Relaxed structures: monolayer MoSi2N4 on Pb(110)

The learned potential PET-MAD placed the sheet on the contact. DFT then relaxed the sheet and the contact's outer planes.

The sheet on a slab of the contact (Mo12N48Pb25Si24), relaxed in r2SCAN+rVV10:
109
Lattice="-8.6679 0 0 2.8893 -10.0088 0 0 0 30.6947" pbc="T T F"
Pb -2.889 -8.007 6.931
Pb 0 -6.005 6.931
Pb -5.779 -4.003 6.931
Pb -2.889 -2.002 6.931
Pb 0 0 6.931
Pb 0 -9.008 8.391
Pb -5.779 -7.006 8.391
Pb -2.889 -5.004 8.391
Pb 0 -3.003 8.391
Pb -5.779 -1.001 8.391
Pb -2.889 -8.007 10.166
Pb 0 -6.005 10.166
Pb -5.779 -4.003 10.166
Pb -2.889 -2.002 10.166
Pb 0 0 10.166
Pb 0 -9.008 11.988
Pb -5.779 -7.006 11.988
Pb -2.889 -5.004 11.988
Pb 0 -3.003 11.988
Pb -5.779 -1.001 11.988
Pb -5.771 -10.007 13.423
Pb -2.892 -8.009 13.43
Pb -0.007 -6.01 13.425
Pb -5.77 -3.999 13.427
Pb -2.901 -2.005 13.426
N -5.715 -8.402 16.761
N -2.826 -8.402 16.763
N 0.063 -8.401 16.758
N -4.27 -5.9 16.757
N -1.381 -5.9 16.761
N 1.508 -5.899 16.762
N -5.715 -3.398 16.763
N -2.826 -3.397 16.759
N 0.064 -3.397 16.758
N -7.16 -0.895 16.76
N -4.27 -0.895 16.758
N -1.381 -0.895 16.762
Si -4.272 -7.566 17.259
Si -1.379 -7.567 17.26
Si 1.508 -7.568 17.256
Si -5.714 -5.068 17.259
Si -2.826 -5.066 17.255
Si 0.064 -5.064 17.259
Si -7.162 -2.563 17.257
Si -4.27 -2.562 17.259
Si -1.38 -2.564 17.257
Si -8.604 -0.061 17.26
Si -5.715 -0.063 17.257
Si -2.826 -0.06 17.256
N -4.27 -7.567 18.99
N -1.381 -7.568 18.991
N 1.508 -7.568 18.99
N -5.715 -5.066 18.991
N -2.826 -5.065 18.989
N 0.063 -5.065 18.991
N -7.16 -2.563 18.99
N -4.27 -2.563 18.99
N -1.381 -2.564 18.99
N -8.604 -0.061 18.991
N -5.715 -0.061 18.99
N -2.826 -0.061 18.989
Mo -4.27 -9.236 20.235
Mo -1.381 -9.236 20.235
Mo 1.508 -9.236 20.235
Mo -5.715 -6.734 20.235
Mo -2.826 -6.733 20.235
Mo 0.064 -6.734 20.235
Mo -7.16 -4.231 20.235
Mo -4.27 -4.231 20.235
Mo -1.381 -4.231 20.235
Mo -5.715 -1.729 20.235
Mo -2.826 -1.729 20.235
Mo 0.064 -1.729 20.235
N -4.27 -7.567 21.48
N -1.381 -7.567 21.48
N 1.508 -7.567 21.48
N -5.715 -5.065 21.48
N -2.826 -5.065 21.479
N 0.064 -5.065 21.48
N -7.16 -2.563 21.479
N -4.27 -2.563 21.479
N -1.381 -2.563 21.479
N -8.604 -0.061 21.479
N -5.715 -0.061 21.479
N -2.826 -0.061 21.479
Si -4.27 -7.567 23.214
Si -1.381 -7.567 23.214
Si 1.508 -7.567 23.214
Si -5.715 -5.065 23.214
Si -2.826 -5.065 23.214
Si 0.064 -5.065 23.214
Si -7.16 -2.563 23.214
Si -4.27 -2.563 23.214
Si -1.381 -2.563 23.214
Si -8.604 -0.061 23.214
Si -5.715 -0.061 23.214
Si -2.826 -0.061 23.214
N -5.715 -8.402 23.71
N -2.826 -8.402 23.71
N 0.064 -8.402 23.71
N -4.27 -5.899 23.71
N -1.381 -5.899 23.71
N 1.508 -5.899 23.71
N -5.715 -3.397 23.71
N -2.826 -3.397 23.71
N 0.064 -3.397 23.71
N -7.16 -0.895 23.71
N -4.27 -0.895 23.71
N -1.381 -0.895 23.71

The sheet on a slab of the contact (Mo12N48Pb30Si24), relaxed in r2SCAN+rVV10:
114
Lattice="-8.6679 0 0 2.8893 -10.0088 0 0 0 32.6502" pbc="T T F"
Pb 0 -9.008 7.165
Pb -5.779 -7.006 7.165
Pb -2.889 -5.004 7.165
Pb 0 -3.003 7.165
Pb -5.779 -1.001 7.165
Pb -2.889 -8.007 8.493
Pb 0 -6.005 8.493
Pb -5.779 -4.003 8.493
Pb -2.889 -2.002 8.493
Pb 0 0 8.493
Pb 0 -9.008 10.515
Pb -5.779 -7.006 10.515
Pb -2.889 -5.004 10.515
Pb 0 -3.003 10.515
Pb -5.779 -1.001 10.515
Pb -2.889 -8.007 11.954
Pb 0 -6.005 11.954
Pb -5.779 -4.003 11.954
Pb -2.889 -2.002 11.954
Pb 0 0 11.954
Pb 0 -9.008 13.996
Pb -5.779 -7.006 13.996
Pb -2.889 -5.004 13.996
Pb 0 -3.003 13.996
Pb -5.779 -1.001 13.996
Pb -5.773 -10 15.323
Pb -2.894 -8.014 15.322
Pb 0.004 -6.003 15.316
Pb -5.776 -4.003 15.325
Pb -2.892 -2.005 15.32
N -5.641 -9.225 18.673
N -2.752 -9.224 18.671
N 0.138 -9.224 18.669
N -4.196 -6.723 18.669
N -1.307 -6.722 18.672
N 1.582 -6.722 18.671
N -5.641 -4.22 18.673
N -2.752 -4.22 18.669
N 0.138 -4.221 18.671
N -7.086 -1.718 18.669
N -4.196 -1.718 18.671
N -1.308 -1.718 18.672
Si -4.196 -8.39 19.171
Si -1.306 -8.391 19.169
Si 1.58 -8.39 19.168
Si -5.641 -5.891 19.169
Si -2.752 -5.887 19.167
Si 0.138 -5.888 19.171
Si -7.088 -3.385 19.17
Si -4.194 -3.386 19.171
Si -1.307 -3.387 19.167
Si -5.642 -0.885 19.166
Si -2.752 -0.882 19.17
Si 0.138 -0.886 19.171
N -4.196 -8.39 20.901
N -1.307 -8.391 20.901
N 1.582 -8.391 20.901
N -5.641 -5.888 20.901
N -2.752 -5.888 20.9
N 0.138 -5.888 20.902
N -7.085 -3.386 20.901
N -4.196 -3.386 20.902
N -1.307 -3.386 20.9
N -5.641 -0.884 20.9
N -2.752 -0.884 20.901
N 0.138 -0.884 20.902
Mo -5.641 -7.556 22.146
Mo -2.752 -7.556 22.146
Mo 0.138 -7.556 22.146
Mo -7.085 -5.054 22.146
Mo -4.196 -5.054 22.146
Mo -1.307 -5.054 22.146
Mo -5.641 -2.552 22.146
Mo -2.751 -2.552 22.146
Mo 0.138 -2.552 22.146
Mo -7.085 -0.05 22.146
Mo -4.196 -0.05 22.146
Mo -1.307 -0.05 22.146
N -4.196 -8.39 23.39
N -1.307 -8.39 23.39
N 1.582 -8.39 23.39
N -5.641 -5.888 23.39
N -2.752 -5.888 23.39
N 0.138 -5.888 23.39
N -7.085 -3.386 23.39
N -4.196 -3.386 23.39
N -1.307 -3.386 23.39
N -5.641 -0.884 23.39
N -2.752 -0.884 23.39
N 0.138 -0.884 23.39
Si -4.196 -8.39 25.125
Si -1.307 -8.39 25.125
Si 1.582 -8.39 25.125
Si -5.641 -5.888 25.125
Si -2.751 -5.888 25.125
Si 0.138 -5.888 25.125
Si -7.085 -3.386 25.125
Si -4.196 -3.386 25.125
Si -1.307 -3.386 25.125
Si -5.641 -0.884 25.125
Si -2.752 -0.884 25.125
Si 0.138 -0.884 25.125
N -5.641 -9.224 25.621
N -2.752 -9.224 25.621
N 0.138 -9.224 25.621
N -4.196 -6.722 25.621
N -1.307 -6.722 25.621
N 1.582 -6.722 25.621
N -5.641 -4.22 25.621
N -2.752 -4.22 25.621
N 0.138 -4.22 25.621
N -7.085 -1.718 25.621
N -4.196 -1.718 25.621
N -1.307 -1.718 25.621
